Relaxed structures from a DFT study of interstitial Cu at the perfect 60° dislocation in Si (Fd-3m)

They can include metastable forms and reference structures, such as a clean host or a free molecule. Learned potentials proposed many of the starting structures, and made any amorphous part.

The defect in the dipole's cell (CuSi576, net moment 1 μB), relaxed in r2SCAN:
577
Lattice="18.2425 -18.9558 -1.0481 21.6862 18.9558 0.6063 0 0 15.3992" pbc="T T T"
Si 23.814 -0.4 -0.181
Si 25.955 0.45 -0.183
Si 17.616 -2.762 -0.061
Cu 30.03 -1.077 -0.107
Si 19.838 -16.197 0.008
Si 22.118 -15.394 0.021
Si 20.044 -6.72 0.05
Si 22.254 -5.923 0.048
Si 15.468 -3.599 0.006
Si 22.087 -3.559 -0.034
Si 24.292 -2.738 -0.015
Si 15.524 -15.417 0.063
Si 15.656 -13.072 0.133
Si 22.283 -13.027 0.07
Si 24.554 -12.261 0.111
Si 17.859 -12.242 0.087
Si 17.895 -9.886 0.105
Si 24.597 -9.866 0.108
Si 20.104 -9.081 0.081
Si 13.495 -6.838 0.144
Si 26.84 -6.628 0.12
Si 15.636 -5.953 0.086
Si 11.291 -3.182 0.142
Si 28.962 -3.25 0.121
Si 13.54 -9.157 0.174
Si 26.853 -9.061 0.166
Si 29.101 -5.731 0.176
Si 11.34 -9.89 0.341
Si 10.886 -0.933 0.329
Si 31.738 -2.611 0.361
Si 9.123 -6.145 0.48
Si 38.808 -0.428 0.51
Si 32.356 -0.279 0.477
Si 34.615 0.436 0.509
Si 6.908 -6.786 0.602
Si 9.136 -3.858 0.587
Si 34.996 2.761 0.729
Si 4.981 -2.744 0.754
Si 30.81 3.828 0.904
Si 33.03 6.758 0.879
Si 5.43 -0.408 0.967
Si 7.704 0.313 1.036
Si 1.15 0.418 0.972
Si 30.812 6.119 1.003
Si 8.4 2.622 1.133
Si 28.596 9.862 1.139
Si 29.066 0.825 1.208
Si 28.665 3.111 1.308
Si 10.838 3.293 1.341
Si 10.84 5.747 1.295
Si 26.441 6.805 1.331
Si 13.084 9.065 1.314
Si 26.399 9.127 1.303
Si 24.296 13.068 1.347
Si 17.673 5.911 1.432
Si 24.293 5.937 1.394
Si 13.091 6.638 1.359
Si 19.885 6.708 1.431
Si 19.833 9.071 1.4
Si 15.34 9.86 1.374
Si 22.044 9.878 1.375
Si 22.09 12.237 1.394
Si 15.391 12.254 1.372
Si 17.663 13.016 1.412
Si 24.448 15.421 1.416
Si 15.617 2.726 1.495
Si 22.303 2.748 1.542
Si 17.825 3.546 1.515
Si 24.453 3.586 1.477
Si 17.836 15.38 1.462
Si 20.116 16.189 1.475
Si 13.968 -0.458 1.674
Si 20.529 -0.413 1.727
Si 16.106 0.388 1.663
Si 22.706 0.407 1.736
Si 27.139 -0.297 1.789
Si 18.776 -15.394 1.945
Si 18.744 -3.568 1.881
Si 14.368 -2.809 1.926
Si 20.926 -2.76 1.871
Si 16.545 -16.237 1.97
Si 18.941 -13.035 2.001
Si 21.176 -12.233 1.996
Si 21.221 -9.867 2.005
Si 16.798 -9.097 2.036
Si 23.457 -9.078 2.023
Si 16.734 -6.744 2.012
Si 23.412 -6.701 1.985
Si 18.917 -5.927 1.967
Si 25.644 -5.884 2.025
Si 12.357 -3.91 2.046
Si 25.497 -3.505 1.954
Si 27.719 -2.608 2.033
Si 14.589 -12.262 2.068
Si 14.614 -9.926 2.095
Si 27.973 -9.914 2.11
Si 30.226 -6.603 2.134
Si 12.431 -6.193 2.122
Si 32.519 -5.887 2.247
Si 10.236 -9.169 2.304
Si 32.671 -3.507 2.336
Si 31.229 0.711 2.3
Si 10.225 -6.867 2.365
Si 35.007 -2.764 2.354
Si 35.533 -0.437 2.448
Si 8.117 -2.951 2.546
Si 37.793 0.383 2.456
Si 5.859 -5.963 2.55
Si 5.929 -3.635 2.646
Si 33.984 3.614 2.675
Si 10.839 -0.9 2.775
Si 31.777 2.946 2.776
Si 34.068 5.944 2.776
Si 2.191 -0.396 2.897
Si 4.476 0.411 2.936
Si 8.562 -0.668 2.957
Si 4.96 2.747 2.994
Si 29.719 6.821 2.977
Si 29.697 9.126 3.035
Si 7.302 3.47 3.059
Si 7.423 5.862 3.092
Si 27.56 6.02 3.227
Si 9.709 6.605 3.196
Si 11.958 9.914 3.215
Si 25.308 9.93 3.222
Si 12.145 2.625 3.321
Si 27.658 3.684 3.347
Si 14.282 5.878 3.305
Si 16.517 6.69 3.344
Si 23.188 6.728 3.318
Si 16.479 9.07 3.308
Si 23.134 9.082 3.293
Si 18.717 9.857 3.325
Si 18.769 12.224 3.335
Si 25.34 12.258 3.256
Si 21.008 13.029 3.329
Si 25.551 2.801 3.421
Si 14.39 3.495 3.384
Si 21.17 3.559 3.447
Si 21.004 5.916 3.362
Si 21.185 15.388 3.389
Si 23.426 16.223 3.37
Si 12.682 0.305 3.502
Si 18.987 2.748 3.462
Si 17.214 -0.423 3.63
Si 19.377 0.401 3.624
Si 23.903 -0.392 3.69
Si 26.063 0.495 3.71
Si 22.087 -3.555 3.82
Si 17.625 -2.766 3.796
Si 24.297 -2.738 3.849
Si 19.838 -16.194 3.86
Si 15.488 -15.432 3.902
Si 22.114 -15.388 3.871
Si 22.28 -13.024 3.92
Si 17.851 -12.25 3.935
Si 20.102 -9.083 3.929
Si 20.045 -6.719 3.897
Si 15.636 -5.957 3.942
Si 22.257 -5.921 3.898
Si 15.479 -3.602 3.852
Si 11.214 -3.001 3.855
Si 15.643 -13.079 3.973
Si 24.55 -12.261 3.958
Si 17.891 -9.89 3.954
Si 24.594 -9.87 3.956
Si 26.847 -9.072 4.016
Si 13.509 -6.874 4.049
Si 26.834 -6.648 3.971
Si 29.083 -5.76 4.033
Si 29.069 -3.314 3.985
Si 13.545 -9.185 4.054
Si 11.339 -9.907 4.197
Si 31.497 -2.638 4.206
Si 32.097 -0.316 4.233
Si 9.132 -6.099 4.317
Si 34.432 0.408 4.331
Si 6.918 -6.759 4.443
Si 9.128 -3.8 4.41
Si 38.82 -0.434 4.369
Si 5.007 -2.746 4.62
Si 34.948 2.731 4.566
Si 33.023 6.74 4.738
Si 1.14 0.424 4.817
Si 30.811 3.784 4.779
Si 5.531 -0.42 4.857
Si 30.808 6.083 4.865
Si 7.875 0.291 4.974
Si 8.433 2.628 4.993
Si 28.599 9.887 4.983
Si 10.846 5.752 5.149
Si 26.431 6.84 5.119
Si 26.396 9.155 5.119
Si 10.853 3.3 5.199
Si 24.295 5.945 5.239
Si 13.093 6.641 5.209
Si 13.084 9.068 5.163
Si 15.341 9.857 5.225
Si 22.045 9.878 5.225
Si 15.391 12.247 5.228
Si 22.092 12.238 5.245
Si 24.303 13.063 5.207
Si 15.606 2.726 5.342
Si 28.726 2.97 5.314
Si 24.444 3.593 5.332
Si 17.67 5.908 5.284
Si 19.883 6.706 5.283
Si 19.833 9.07 5.251
Si 17.662 13.012 5.263
Si 17.843 15.375 5.321
Si 24.465 15.419 5.28
Si 20.118 16.185 5.325
Si 22.297 2.755 5.385
Si 17.821 3.541 5.365
Si 13.835 -0.503 5.497
Si 16.001 0.377 5.497
Si 20.538 -0.413 5.561
Si 22.699 0.412 5.556
Si 18.748 -3.572 5.736
Si 20.928 -2.76 5.723
Si 27.243 -0.319 5.687
Si 16.527 -16.236 5.812
Si 18.765 -15.399 5.794
Si 21.173 -12.236 5.848
Si 23.412 -6.703 5.836
Si 18.924 -5.929 5.818
Si 12.284 -3.74 5.809
Si 25.53 -3.507 5.797
Si 14.369 -2.811 5.763
Si 18.935 -13.04 5.852
Si 14.603 -12.279 5.923
Si 21.218 -9.869 5.856
Si 16.802 -9.096 5.887
Si 23.456 -9.082 5.873
Si 16.742 -6.742 5.862
Si 12.383 -6.066 5.938
Si 25.645 -5.889 5.876
Si 27.778 -2.638 5.862
Si 14.631 -9.953 5.955
Si 27.973 -9.914 5.96
Si 30.225 -6.613 5.985
Si 10.24 -9.147 6.145
Si 32.513 -5.876 6.091
Si 32.639 -3.488 6.131
Si 10.217 -6.844 6.205
Si 34.984 -2.759 6.19
Si 31.381 0.65 6.234
Si 35.482 -0.428 6.251
Si 37.764 0.385 6.287
Si 5.878 -5.96 6.406
Si 8.18 -2.951 6.42
Si 29.1 0.874 6.403
Si 5.975 -3.628 6.511
Si 34.016 3.617 6.536
Si 31.828 2.932 6.638
Si 34.083 5.945 6.63
Si 2.172 -0.393 6.728
Si 4.437 0.422 6.746
Si 4.958 2.751 6.835
Si 29.711 6.847 6.816
Si 8.764 -0.726 6.914
Si 7.301 3.484 6.9
Si 7.421 5.87 6.938
Si 29.701 9.147 6.876
Si 9.708 6.609 7.046
Si 27.577 3.885 7.12
Si 27.506 6.168 7.052
Si 23.139 9.086 7.143
Si 11.959 9.909 7.07
Si 25.327 9.904 7.079
Si 25.359 12.243 7.11
Si 12.147 2.594 7.18
Si 14.387 3.486 7.237
Si 14.278 5.872 7.157
Si 21.012 5.916 7.212
Si 16.513 6.686 7.195
Si 23.196 6.734 7.167
Si 16.476 9.065 7.159
Si 18.714 9.854 7.175
Si 18.766 12.221 7.186
Si 21.003 13.025 7.179
Si 21.178 15.384 7.239
Si 23.412 16.226 7.213
Si 18.99 2.749 7.311
Si 25.56 2.795 7.254
Si 21.174 3.556 7.299
Si 17.209 -0.418 7.446
Si 12.746 0.279 7.426
Si 23.816 -0.4 7.518
Si 19.384 0.401 7.454
Si 25.955 0.446 7.511
Si 17.613 -2.761 7.638
Si 19.835 -16.199 7.708
Si 22.116 -15.397 7.721
Si 20.044 -6.721 7.75
Si 22.255 -5.923 7.748
Si 15.466 -3.598 7.706
Si 22.096 -3.559 7.666
Si 24.305 -2.737 7.685
Si 15.5 -15.435 7.765
Si 15.647 -13.084 7.833
Si 22.28 -13.03 7.77
Si 24.551 -12.266 7.811
Si 17.851 -12.249 7.787
Si 17.892 -9.891 7.805
Si 24.594 -9.872 7.808
Si 20.102 -9.084 7.781
Si 13.496 -6.835 7.844
Si 26.839 -6.646 7.821
Si 15.636 -5.951 7.786
Si 29.092 -3.304 7.841
Si 11.291 -3.181 7.842
Si 13.541 -9.154 7.873
Si 26.848 -9.072 7.867
Si 29.091 -5.756 7.885
Si 11.342 -9.884 8.04
Si 10.886 -0.932 8.03
Si 31.536 -2.636 8.054
Si 32.245 -0.333 8.15
Si 9.123 -6.143 8.181
Si 38.806 -0.429 8.211
Si 34.519 0.393 8.215
Si 6.909 -6.786 8.303
Si 9.136 -3.857 8.287
Si 34.969 2.726 8.426
Si 4.984 -2.745 8.453
Si 30.804 3.84 8.594
Si 33.032 6.766 8.578
Si 5.432 -0.409 8.666
Si 7.706 0.312 8.735
Si 1.15 0.416 8.671
Si 30.817 6.125 8.699
Si 8.401 2.621 8.832
Si 28.597 9.863 8.84
Si 29.051 0.908 8.85
Si 28.648 3.158 9.023
Si 10.839 3.292 9.041
Si 10.84 5.746 8.995
Si 26.437 6.815 9.028
Si 13.084 9.062 9.014
Si 26.397 9.134 9.003
Si 24.298 13.065 9.045
Si 17.673 5.912 9.132
Si 24.293 5.94 9.092
Si 13.091 6.636 9.059
Si 19.885 6.708 9.13
Si 19.834 9.071 9.099
Si 15.339 9.859 9.074
Si 22.045 9.877 9.074
Si 22.091 12.236 9.093
Si 15.387 12.253 9.072
Si 17.659 13.016 9.111
Si 24.453 15.418 9.114
Si 15.616 2.727 9.195
Si 22.304 2.75 9.239
Si 17.825 3.547 9.214
Si 24.452 3.589 9.168
Si 17.829 15.382 9.161
Si 20.112 16.188 9.174
Si 13.967 -0.458 9.375
Si 20.526 -0.412 9.424
Si 16.105 0.389 9.363
Si 22.702 0.408 9.43
Si 27.182 -0.29 9.455
Si 18.772 -15.396 9.644
Si 18.742 -3.569 9.577
Si 25.535 -3.496 9.641
Si 14.367 -2.809 9.626
Si 20.923 -2.759 9.563
Si 16.54 -16.241 9.668
Si 18.939 -13.037 9.701
Si 21.175 -12.233 9.696
Si 21.222 -9.867 9.705
Si 16.796 -9.099 9.735
Si 23.458 -9.076 9.722
Si 16.733 -6.746 9.711
Si 23.416 -6.698 9.684
Si 18.916 -5.928 9.666
Si 25.649 -5.88 9.721
Si 12.356 -3.91 9.746
Si 27.777 -2.605 9.699
Si 14.585 -12.266 9.766
Si 14.613 -9.929 9.794
Si 27.973 -9.919 9.81
Si 30.225 -6.618 9.833
Si 12.431 -6.192 9.822
Si 32.514 -5.884 9.945
Si 10.237 -9.167 10.004
Si 32.639 -3.5 9.984
Si 34.986 -2.765 10.047
Si 31.178 0.705 9.965
Si 10.225 -6.866 10.066
Si 35.52 -0.44 10.131
Si 8.117 -2.951 10.247
Si 37.783 0.38 10.153
Si 5.86 -5.964 10.251
Si 5.93 -3.636 10.348
Si 33.974 3.608 10.366
Si 10.84 -0.9 10.475
Si 31.77 2.926 10.452
Si 34.065 5.938 10.472
Si 2.195 -0.397 10.595
Si 4.478 0.41 10.635
Si 8.562 -0.668 10.657
Si 4.96 2.746 10.693
Si 29.721 6.818 10.676
Si 29.699 9.124 10.737
Si 7.302 3.469 10.759
Si 7.423 5.86 10.792
Si 27.552 6.049 10.936
Si 9.708 6.602 10.897
Si 11.959 9.905 10.92
Si 25.308 9.931 10.924
Si 12.145 2.625 11.022
Si 27.643 3.722 11.047
Si 14.282 5.879 11.006
Si 16.517 6.69 11.044
Si 23.188 6.728 11.017
Si 16.479 9.069 11.007
Si 23.134 9.082 10.993
Si 18.718 9.856 11.024
Si 18.77 12.223 11.032
Si 25.34 12.259 10.958
Si 21.009 13.028 11.028
Si 25.55 2.807 11.111
Si 14.39 3.495 11.084
Si 21.17 3.559 11.145
Si 21.004 5.916 11.062
Si 21.189 15.387 11.084
Si 23.429 16.222 11.067
Si 12.682 0.305 11.202
Si 18.987 2.748 11.161
Si 17.213 -0.423 11.33
Si 19.377 0.401 11.323
Si 23.906 -0.387 11.376
Si 26.067 0.501 11.367
Si 22.086 -3.554 11.508
Si 17.625 -2.767 11.494
Si 24.295 -2.736 11.522
Si 19.839 -16.194 11.557
Si 15.487 -15.432 11.6
Si 22.115 -15.387 11.569
Si 22.28 -13.023 11.618
Si 17.85 -12.25 11.634
Si 20.102 -9.083 11.628
Si 20.045 -6.719 11.595
Si 15.635 -5.959 11.641
Si 22.256 -5.92 11.594
Si 15.479 -3.604 11.551
Si 11.214 -3.001 11.556
Si 15.642 -13.079 11.671
Si 24.55 -12.26 11.657
Si 17.891 -9.891 11.653
Si 24.594 -9.869 11.655
Si 26.848 -9.071 11.714
Si 13.507 -6.877 11.748
Si 26.834 -6.647 11.668
Si 29.083 -5.758 11.727
Si 29.071 -3.31 11.681
Si 13.543 -9.189 11.752
Si 11.336 -9.912 11.896
Si 31.503 -2.638 11.89
Si 32.089 -0.312 11.897
Si 9.132 -6.099 12.018
Si 34.429 0.408 12.017
Si 6.918 -6.759 12.144
Si 9.128 -3.799 12.111
Si 38.824 -0.434 12.06
Si 5.006 -2.745 12.32
Si 34.946 2.73 12.256
Si 33.021 6.733 12.435
Si 1.142 0.424 12.513
Si 30.822 3.762 12.466
Si 5.532 -0.42 12.558
Si 30.806 6.069 12.565
Si 7.875 0.291 12.674
Si 8.433 2.628 12.693
Si 28.599 9.886 12.683
Si 26.427 6.848 12.83
Si 26.394 9.162 12.827
Si 10.854 3.3 12.9
Si 10.846 5.752 12.85
Si 24.294 5.945 12.939
Si 13.094 6.64 12.911
Si 13.085 9.067 12.866
Si 15.342 9.857 12.924
Si 22.045 9.877 12.926
Si 15.394 12.247 12.919
Si 22.092 12.238 12.945
Si 24.302 13.063 12.908
Si 15.606 2.725 13.042
Si 28.725 2.994 13.001
Si 24.443 3.591 13.028
Si 17.67 5.908 12.984
Si 19.883 6.705 12.983
Si 19.833 9.07 12.951
Si 17.665 13.011 12.96
Si 17.85 15.373 13.001
Si 24.464 15.419 12.98
Si 20.122 16.185 13.018
Si 22.296 2.754 13.084
Si 17.821 3.54 13.065
Si 13.835 -0.504 13.197
Si 16.002 0.376 13.198
Si 20.542 -0.413 13.258
Si 22.705 0.412 13.25
Si 18.749 -3.572 13.432
Si 20.93 -2.76 13.417
Si 27.204 -0.309 13.358
Si 16.533 -16.232 13.507
Si 18.77 -15.397 13.491
Si 21.174 -12.235 13.547
Si 23.408 -6.705 13.535
Si 18.924 -5.93 13.517
Si 12.284 -3.742 13.509
Si 25.486 -3.513 13.479
Si 14.37 -2.813 13.463
Si 27.711 -2.629 13.514
Si 18.938 -13.038 13.55
Si 14.601 -12.282 13.622
Si 21.218 -9.869 13.555
Si 16.801 -9.098 13.586
Si 23.455 -9.082 13.572
Si 16.741 -6.743 13.561
Si 12.383 -6.068 13.638
Si 25.64 -5.89 13.57
Si 14.629 -9.956 13.654
Si 27.974 -9.909 13.66
Si 30.231 -6.599 13.677
Si 10.239 -9.151 13.844
Si 32.523 -5.877 13.787
Si 32.685 -3.491 13.787
Si 10.216 -6.847 13.904
Si 35.017 -2.759 13.879
Si 35.501 -0.426 13.928
Si 31.405 0.637 13.917
Si 37.777 0.387 13.979
Si 5.876 -5.959 14.106
Si 8.178 -2.951 14.12
Si 29.081 0.858 14.079
Si 5.974 -3.627 14.211
Si 34.017 3.609 14.231
Si 31.821 2.932 14.346
Si 34.078 5.939 14.329
Si 2.171 -0.392 14.426
Si 4.436 0.424 14.445
Si 4.959 2.753 14.535
Si 29.712 6.838 14.515
Si 8.764 -0.726 14.615
Si 7.302 3.486 14.6
Si 7.422 5.873 14.638
Si 29.701 9.141 14.575
Si 9.709 6.612 14.746
Si 27.578 3.865 14.826
Si 27.509 6.156 14.754
Si 23.139 9.085 14.844
Si 11.96 9.916 14.772
Si 25.324 9.908 14.784
Si 25.357 12.246 14.813
Si 12.147 2.594 14.88
Si 14.387 3.484 14.937
Si 14.278 5.871 14.858
Si 21.011 5.915 14.913
Si 16.513 6.686 14.895
Si 23.196 6.732 14.868
Si 16.477 9.065 14.858
Si 18.714 9.854 14.875
Si 18.767 12.22 14.884
Si 21.003 13.025 14.879
Si 21.177 15.384 14.936
Si 23.41 16.228 14.912
Si 18.99 2.747 15.011
Si 25.551 2.795 14.956
Si 21.175 3.555 15
Si 17.211 -0.419 15.145
Si 12.746 0.278 15.126
Si 19.387 0.4 15.153
